Relaxed structures: amorphous Zr75La25 oxynitride with 20% N

A learned potential made each cell by melting and quenching, and DFT then relaxed it at 0 K.

A cell of the glass, with its volume free (La9N13O50Zr28), relaxed in r2SCAN+rVV10:
100
Lattice="11.1269 0 0 0 11.1269 0 0 0 11.1269" pbc="T T T"
Zr 2.156 10.071 0.034
N 3.314 8.392 0.282
La 7.891 5.972 0.496
O 4.944 2.715 1.028
O 10.266 2.911 1.068
O 6.972 1.075 1.201
Zr 0.147 4.663 1.348
Zr 4.23 6.853 1.303
O 7.345 3.824 1.395
O 1.146 6.616 1.458
La 10.399 8.329 1.497
Zr 7.362 10.218 1.649
O 1.91 3.358 1.677
O 0.73 10.452 1.693
O 3.435 10.94 1.658
O 9.738 5.874 1.759
O 8.051 8.197 1.998
Zr 1.777 1.232 2.082
Zr 5.02 1.101 2.309
N 4.099 5.105 2.556
N 9.151 10.786 2.599
La 8.813 2.122 2.667
Zr 5.859 4.035 2.846
N 5.328 7.761 2.835
O 2.886 7.642 3.009
N 5.825 10.437 3.115
O 6.929 5.682 3.345
O 0.235 1.568 3.355
N 3.37 1.91 3.424
Zr 3.914 9.409 3.361
O 0.666 4.754 3.543
O 6.305 2.162 3.599
Zr 2.683 3.931 3.608
Zr 1.261 6.791 3.801
Zr 7.206 7.843 3.842
N 11.036 8.45 3.813
Zr 10.9 10.636 3.793
O 2.137 10.627 4.063
Zr 4.475 6.485 4.381
O 8.823 2.999 4.795
O 5.133 4.345 4.913
N 2.693 5.698 4.971
O 8.744 7.021 5.086
O 3.952 8.641 5.229
La 6.755 0.388 5.401
Zr 2.542 1.03 5.352
O 7.08 9.234 5.385
O 9.679 10.176 5.462
O 6.05 6.937 5.578
O 2.436 3.113 5.683
La 10.913 3.217 5.689
La 7.543 5.026 5.696
O 0.436 0.873 5.81
Zr 10.242 8.154 5.801
O 0.977 7.232 5.896
O 4.628 1.326 6.098
Zr 4.527 3.33 6.664
Zr 2.02 5.673 6.976
O 2.69 0.001 7.066
O 6.517 3.264 7.143
Zr 10.212 0.094 7.177
O 8.209 0.777 7.241
O 9.224 4.357 7.157
Zr 6.539 8.31 7.155
La 2.624 8.923 7.198
O 0.115 9.394 7.41
O 0.584 4.546 7.527
O 3.953 5.13 7.626
O 10.099 7.033 7.677
O 10.355 2.046 7.926
N 5.839 10.216 7.881
O 6.882 6.373 8.049
Zr 8.322 2.818 8.096
O 8.272 9.025 8.08
Zr 4.361 0.564 8.303
O 3.661 2.531 8.384
O 4.716 7.837 8.375
O 1.907 7.032 8.499
Zr 10.097 5.3 8.906
Zr 10.099 8.576 9.008
Zr 5.267 5.882 9.078
Zr 7.46 10.839 9.143
O 9.862 10.69 9.261
O 5.842 1.262 9.579
N 3.429 10.355 9.561
N 8.615 4.102 9.763
O 8.295 1.545 9.894
O 5.655 4.153 10.013
Zr 4.964 9.001 10.073
O 9.599 7.012 10.244
La 10.655 1.796 10.277
N 0.597 4.913 10.395
Zr 1.675 6.727 10.514
O 0.638 8.717 10.465
La 3.241 3.359 10.608
O 3.426 5.7 10.634
N 6.807 9.752 10.763
Zr 6.783 2.651 10.866
O 5.702 6.989 10.895
O 1.736 1.21 11.094

A cell of the glass, with its volume free (La10N12O51Zr27), relaxed in r2SCAN+rVV10:
100
Lattice="11.1728 0 0 0 11.1728 0 0 0 11.1728" pbc="T T T"
O 9.811 7.834 0.078
O 2.304 1.616 0.185
La 5.318 3.531 0.536
O 6.89 8.45 0.513
La 0.967 4.154 0.624
O 9.121 10.421 0.705
O 0.041 0.7 0.996
N 4.854 6.392 1.107
Zr 3.045 7.421 1.276
O 0.98 7.913 1.357
O 4.015 9.278 1.352
Zr 0.047 9.759 1.438
O 9.894 5.384 1.601
O 8.253 1.667 1.826
Zr 1.818 1.29 2.103
O 2.204 5.637 2.196
La 8.509 3.825 2.622
N 3.915 1.112 2.731
O 6.09 3.414 2.672
La 6.047 7.648 2.718
O 0.884 2.885 2.821
N 1.59 10.518 2.857
La 8.265 10.926 2.976
Zr 3.833 10.276 3.086
N 10.156 9.326 3.182
La 10.668 6.925 3.329
O 7.722 6.107 3.364
O 3.245 7.803 3.542
O 5.939 9.916 3.494
Zr 5.104 2.254 3.959
Zr 3.015 5.489 4.042
O 5.036 5.81 4.102
O 10.035 0.868 4.245
O 6.89 1.233 4.53
O 3.543 3.618 4.52
Zr 0.176 10.502 4.519
O 1.066 5.322 4.957
N 9.002 3.984 5.075
Zr 6.757 5.641 5.066
La 0.276 2.681 5.177
O 3.763 10.029 5.201
O 0.733 8.49 5.29
O 9.462 6.961 5.432
Zr 2.7 8.272 5.521
O 1.527 0.674 5.558
O 6.158 3.647 5.57
O 6.121 7.644 5.754
Zr 7.978 2.337 5.95
La 6.148 10.203 5.909
O 4.327 1.614 5.994
N 3.189 6.409 6.281
O 10.515 10.358 6.461
Zr 4.338 3.534 6.64
Zr 9.468 5.336 6.662
Zr 10.072 8.43 6.769
Zr 3.041 0.144 6.887
O 9.786 1.798 6.933
O 7.412 0.569 7.072
Zr 1.46 5.389 7.108
N 7.481 5.661 7.081
N 8.141 9.104 7.14
O 11.034 4.046 7.18
O 2.498 3.594 7.452
O 2.886 9.047 7.494
O 10.996 6.738 7.566
Zr 6.878 7.558 7.681
O 7.641 2.841 7.895
O 4.94 11.051 7.9
Zr 9.202 11.086 7.868
Zr 3.77 7.184 8.328
N 5.074 3.138 8.481
N 2.361 0.648 8.715
N 5.372 5.971 8.746
Zr 6.229 1.338 8.807
Zr 6.905 4.513 8.818
O 2.154 6.135 8.8
Zr 10.229 3.026 8.852
O 9.083 4.809 8.896
O 10.072 9.27 8.891
O 5.425 8.517 8.994
N 10.087 1.006 9.437
Zr 3.11 2.595 9.433
O 0.917 2.878 9.598
O 7.914 7.231 9.557
O 7.697 11.014 9.673
La 0.674 7.805 9.811
La 3.87 10.235 10.082
Zr 0.815 0.679 10.181
O 4.693 1.295 10.269
O 7.113 2.395 10.423
O 11.157 5.637 10.357
O 3.239 7.795 10.379
Zr 8.426 9.112 10.432
Zr 5.865 6.976 10.63
O 1.295 9.95 10.713
Zr 9.256 5.831 10.819
O 3.23 3.984 10.877
O 7.083 5.156 10.884
O 9.687 3.231 10.977
Zr 8.751 1.324 11.081

A cell of the glass, with its volume free (La9N13O50Zr28), relaxed in r2SCAN+rVV10:
100
Lattice="11.2229 0 0 0 11.2229 0 0 0 11.2229" pbc="T T T"
Zr 0.283 7.163 0.034
Zr 5.618 8.778 0.179
Zr 5.018 5.005 0.283
O 9.57 3.798 0.359
Zr 2.617 10.436 0.447
O 7.565 1.892 0.491
Zr 5.613 1.227 0.675
O 9.981 0.835 0.916
O 3.444 1.151 0.871
O 0.952 2.898 1.324
La 8.405 7.29 1.315
N 5.422 3.232 1.404
N 0.72 5.744 1.363
O 4.214 9.793 1.468
Zr 10.385 10.149 1.505
Zr 7.516 3.766 1.569
O 6.583 5.645 1.567
Zr 2.326 4.573 1.816
O 10.704 8.129 1.847
O 1.137 10.702 1.82
O 3.92 5.793 1.938
O 6.294 8.159 2.061
Zr 10.694 4.305 2.283
O 9.002 5.269 2.479
O 6.141 0.804 2.702
O 9.067 10.203 3.072
O 3.023 3.201 3.197
La 1.52 1.408 3.272
Zr 5.443 6.355 3.256
Zr 5.008 2.498 3.435
O 10.386 2.607 3.523
N 7.178 3.295 3.5
La 5.275 9.918 3.546
La 8.406 1.309 3.784
N 3.734 0.719 3.939
N 0.935 4.889 3.86
La 0.562 7.326 3.907
O 4.204 7.697 3.998
O 4.918 4.607 4.299
O 6.682 6.164 4.917
O 9.518 7.417 4.863
Zr 9.166 9.45 4.996
O 7.074 8.944 5.1
O 11.093 9.836 5.235
La 2.849 4.2 5.441
Zr 6.843 4.027 5.464
La 10.481 3.994 5.571
O 1.793 2.085 5.718
N 5.229 2.43 5.767
O 8.398 2.507 5.792
Zr 3.814 0.851 5.874
O 1.557 7.96 5.865
O 4.722 10.09 5.904
O 8.275 11.151 5.899
O 8.583 5.047 6.34
Zr 7.932 7.009 6.263
La 3.87 7.802 6.289
O 1.122 4.729 7.005
Zr 6.657 9.924 6.97
O 8.697 8.784 7.054
Zr 0.738 9.489 7.114
O 2.264 11.141 7.058
O 10.487 2.631 7.385
O 10.926 0.114 7.548
Zr 9.004 1.181 7.459
O 6.134 4.549 7.535
N 6.003 8.095 7.577
O 5.254 0.388 7.793
Zr 1.078 1.679 7.758
Zr 5.408 2.596 8.025
N 3.25 2.806 8.126
O 2.66 8.91 8.102
N 3.729 6.118 8.189
O 7.471 2.302 8.322
O 8.073 6.559 8.345
O 10.947 8.56 8.564
Zr 3.577 10.715 8.622
Zr 2.128 4.693 8.675
O 8.03 10.649 8.659
Zr 5.882 6.413 8.823
La 8.534 4.323 8.952
Zr 8.987 8.429 9.186
O 9.584 1.553 9.575
N 0.995 2.962 9.566
Zr 3.016 7.585 9.654
N 2.167 0.337 9.828
O 1.448 6.268 9.811
O 4.977 1.939 10.016
O 6.592 4.794 10.184
O 4.071 9.528 10.162
Zr 2.922 2.231 10.342
O 7.229 8.005 10.446
O 9.675 6.826 10.52
Zr 8.384 0.184 10.593
N 4.757 6.969 10.597
Zr 10.808 2.353 10.988
O 3.122 4.247 11.048
N 9.388 9.632 11.027
O 1.763 8.584 11.138
O 6.494 10.703 11.157

A cell of the glass, with its volume free (La9N13O52Zr29), relaxed in r2SCAN+rVV10:
103
Lattice="11.2381 0 0 0 11.2381 0 0 0 11.2381" pbc="T T T"
O 4.49 4.852 0.075
O 7.694 8.327 0.19
Zr 8.766 1.746 0.251
N 10.12 9.102 0.498
Zr 0.847 2.579 0.773
Zr 10.117 5.128 0.848
O 2.657 6.607 0.906
O 6.966 2.548 0.973
O 5.342 7.512 1.023
Zr 5.609 1.094 1.464
O 10.129 3.14 1.486
Zr 7.184 6.608 1.543
La 0.983 8.207 1.515
O 6.507 10.477 1.536
O 3.179 10.071 1.569
O 9.374 0.426 1.741
Zr 8.488 9.666 1.676
Zr 3.591 5.099 1.928
N 1.822 3.955 1.979
O 11.135 6.245 2.116
O 8.719 5.379 2.333
O 0.963 1.416 2.558
N 3.957 1.561 2.573
O 6.035 5.198 2.604
N 7.62 8.052 2.883
La 5.051 8.774 3.001
O 0.724 10.183 3.051
Zr 2.521 11.12 3.202
La 8.009 3.494 3.334
O 3.883 6.559 3.277
O 6.523 1.313 3.442
Zr 10.532 0.333 3.488
Zr 2.01 2.877 3.693
O 9.051 10.106 3.738
O 1.376 7.762 3.882
N 3.696 4.004 4.188
Zr 4.795 2.167 4.445
La 0.089 5.96 4.379
N 9.165 1.636 4.55
O 3.455 9.822 4.457
Zr 5.25 5.642 4.565
Zr 8.102 8.4 4.842
Zr 7.611 0.308 4.882
O 3.013 1.128 4.889
O 6.296 3.69 4.941
O 6.485 9.763 4.873
O 0.346 0.96 5.225
O 0.958 3.745 5.191
O 9.466 4.362 5.239
O 4.775 7.57 5.239
Zr 2.607 8.091 5.403
O 7.25 6.615 5.549
O 9.826 7.425 5.692
Zr 10.43 2.626 5.952
O 6.251 1.267 6.102
O 1.954 6.252 6.069
O 8.71 10.018 6.309
Zr 2.855 4.465 6.41
N 4.78 5.173 6.647
N 1.249 9.31 6.636
O 3.975 2.608 6.719
La 4.577 10.776 6.734
Zr 8.905 5.632 6.905
Zr 5.925 3.415 7.015
Zr 1.133 0.204 7.072
O 3.78 8.619 7.336
Zr 10.349 8.857 7.314
La 5.791 7.241 7.412
O 9.164 1.947 7.542
O 0.655 2.179 7.645
O 7.351 4.678 7.777
N 10.54 4.708 7.898
O 6.461 10.309 8.074
N 10.753 10.896 8.125
O 8.714 7.14 8.192
Zr 8.425 11.172 8.166
O 2.285 4.375 8.339
O 0.26 7.663 8.503
N 2.782 11.168 8.486
Zr 2.161 8.806 8.581
O 5.531 2.863 8.931
Zr 10.432 2.929 8.985
La 3.254 2.4 9.1
Zr 0.807 5.704 9.082
N 9.167 9.403 9.098
O 2.572 6.874 9.285
O 5.791 6.629 9.611
N 8.22 0.29 10.221
O 8.861 3.37 10.231
La 6.654 4.399 10.195
Zr 9.257 7.676 10.218
O 3.912 9.01 10.157
La 6.24 9.766 10.327
Zr 10.544 10.557 10.269
O 0.463 3.982 10.446
O 1.268 9.698 10.43
O 10.761 1.423 10.632
O 10.921 6.464 10.687
Zr 4.088 6.892 10.705
Zr 2.991 10.794 10.81
O 4.85 0.47 10.888
O 2.242 1.454 11.07
O 8.373 5.913 11.141

A cell of the glass, with its volume free (La9N13O50Zr28), relaxed in r2SCAN+rVV10:
100
Lattice="11.214 0 0 0 11.214 0 0 0 11.214" pbc="T T T"
N 3.093 1.94 0.115
Zr 9.552 1.485 0.227
N 4.773 9.664 0.155
N 5.722 1.168 0.423
O 9.389 3.419 0.483
O 8.408 5.756 0.64
La 8.847 8.08 0.605
O 0.186 1.068 0.719
O 0.395 5.028 0.759
Zr 3.64 0.126 0.94
O 6.101 7.065 1.037
La 1.481 8.658 1.18
La 2.383 3.806 1.57
N 7.319 9.745 1.583
Zr 6.678 5.247 1.886
Zr 5.369 8.664 1.929
O 8.827 1.107 2.114
Zr 9.826 4.802 2.095
O 10.361 9.874 2.123
O 5.021 4.168 2.154
O 3.541 7.944 2.441
N 2.067 10.882 2.404
La 6.217 1.912 2.634
O 7.967 3.864 2.62
Zr 0.222 0.478 2.663
O 9.31 6.65 2.913
O 4.643 11.043 2.921
O 0.922 7.525 3.078
Zr 8.569 10.445 3.102
O 1.382 2.206 3.22
O 4.073 2.451 3.635
N 2.702 5.042 3.568
O 10.447 3.915 3.764
O 6.398 5.916 3.757
Zr 2.899 0.871 3.936
O 6.172 8.64 3.923
Zr 2.68 7.048 4.116
O 7.106 0.298 4.251
O 10.033 0.371 4.324
Zr 4.614 4.485 4.337
Zr 10.721 7.652 4.465
O 8.928 8.923 4.474
Zr 7.616 7.26 4.724
Zr 5.513 10.322 4.77
La 8.689 2.564 4.858
O 6.36 3.465 4.995
La 1.24 3.941 5.073
O 1.375 0.345 5.216
O 4.353 6.382 5.268
O 3.481 8.866 5.288
N 1.032 6.34 5.509
O 9.36 6.542 5.599
O 4.003 0.354 5.692
N 0.365 8.996 5.886
O 3.567 3.884 6.156
Zr 10.441 10.808 6.239
Zr 2.285 10.27 6.566
N 7.067 7.32 6.725
N 5.676 9.764 6.696
O 8.91 4.201 6.775
Zr 4.641 7.74 6.752
N 9.696 1.562 6.851
O 6.794 1.556 6.989
Zr 0.944 7.412 7.197
La 6.327 3.866 7.26
O 8.762 10.218 7.41
Zr 5.019 0.498 7.555
Zr 8.907 6.122 7.567
O 1.205 3.196 7.739
O 2.707 8.376 7.71
O 0.653 10.929 7.721
O 4.468 5.757 7.906
Zr 10.396 3.18 8.02
Zr 7.149 9.036 8.037
Zr 3.02 4.336 8.127
Zr 8.274 0.908 8.281
O 10.444 7.273 8.261
N 3.3 10.964 8.338
O 4.573 2.552 8.522
O 1.603 5.801 8.541
O 5.16 8.251 8.787
O 7.304 5.615 8.854
O 6.419 10.977 8.889
O 7.849 2.769 9.141
N 9.984 4.901 9.221
O 10.426 1.848 9.495
La 1.462 0.98 9.556
Zr 3.477 9.218 9.629
O 7.572 8.75 10.003
Zr 0.284 6.003 10.118
O 3.516 4.441 10.198
La 5.029 6.331 10.154
O 8.52 0.181 10.317
Zr 8.222 4.418 10.268
O 2.748 7.581 10.537
Zr 4.83 2.729 10.561
O 2.24 10.398 10.843
O 10.982 7.681 11.016
Zr 6.669 10.62 10.995
O 6.217 4.29 11.065

A cell of the glass, with its volume free (La10N12O51Zr27), relaxed in r2SCAN+rVV10:
100
Lattice="11.1828 0 0 0 11.1828 0 0 0 11.1828" pbc="T T T"
N 6.418 6.098 0.003
O 8.458 0.697 0.119
O 1.824 4.148 0.132
O 3.895 6.956 0.119
Zr 3.889 11.017 0.07
Zr 5.516 8.279 0.537
O 10.061 9.658 0.531
O 5.626 1.122 0.623
O 9.138 6.753 0.68
O 7.395 9.133 0.708
Zr 1.283 2.359 0.862
N 10.401 2.407 1.006
N 3.057 1.315 1.264
Zr 4.577 2.807 1.401
Zr 2.374 6.068 1.57
Zr 8.605 3.313 1.692
N 4.644 9.802 1.662
Zr 9.853 0.355 1.764
O 6.528 3.516 1.802
O 0.046 7.882 1.817
Zr 9.146 8.383 2.035
N 4.098 4.842 2.1
Zr 1.526 9.493 2.052
O 0.688 0.328 2.17
Zr 5.991 5.523 2.24
La 6.655 11.103 2.314
O 5.626 7.534 2.521
O 1.696 2.943 2.843
N 2.544 7.777 2.808
O 8.553 1.646 2.866
N 8.775 10.139 2.932
N 9.202 4.603 3.057
O 1.202 5.494 3.226
Zr 2.627 1.174 3.386
O 4.459 2.111 3.57
Zr 4.331 8.864 3.632
O 2.824 10.356 3.601
O 0.397 9.318 3.843
Zr 0.485 7.275 3.928
O 9.49 7.412 3.857
La 11.011 3.315 4.172
O 6.445 5.501 4.176
O 5.954 9.971 4.277
La 3.327 4.372 4.511
Zr 8.478 5.576 4.691
O 1.331 1.235 4.938
La 8.157 9.353 5.145
La 6.524 2.137 5.35
O 3.968 6.279 5.653
O 1.476 3.849 5.76
O 3.692 9.037 5.82
La 1.409 10.203 5.752
O 1.089 7.601 5.854
O 8.043 0.375 5.977
N 7.777 3.942 5.951
O 10.142 5.285 5.983
O 7.914 7.203 6.101
O 4.772 3.604 6.208
O 10.346 2.272 6.308
O 9.999 9.712 6.642
La 6.08 5.671 6.791
Zr 2.925 7.391 6.851
O 3.03 1.409 7.071
Zr 9.591 0.523 7.203
Zr 1.223 2.45 7.157
Zr 9.254 3.903 7.329
O 5.825 1.466 7.49
La 10.103 7.345 7.524
O 0.589 0.431 7.56
La 4.824 10.491 7.889
Zr 4.229 2.716 7.98
O 2.487 9.424 8.207
O 8.298 5.489 8.258
O 1.684 6.578 8.324
O 8.65 2.074 8.418
O 2.512 3.753 8.431
O 4.281 6.858 8.526
O 5.722 4.293 8.646
N 11.038 3.387 8.756
O 6.965 10.66 9.113
O 0.212 8.673 9.264
O 9.946 11.111 9.25
Zr 0.889 10.56 9.356
O 4.225 0.863 9.472
Zr 1.132 4.966 9.51
O 8.774 8.034 9.539
O 10.45 5.96 9.655
La 6.677 1.862 9.828
Zr 2.681 8.035 9.886
Zr 10.059 2.101 10.056
Zr 4.835 5.377 10.122
O 4.617 9.259 10.101
Zr 8.428 9.929 10.193
O 0.802 1.201 10.349
Zr 8.311 5.769 10.261
O 4.59 3.438 10.672
O 8.492 3.739 10.711
Zr 10.82 7.603 10.894
N 1.451 6.691 10.968
N 2.04 9.775 11.08
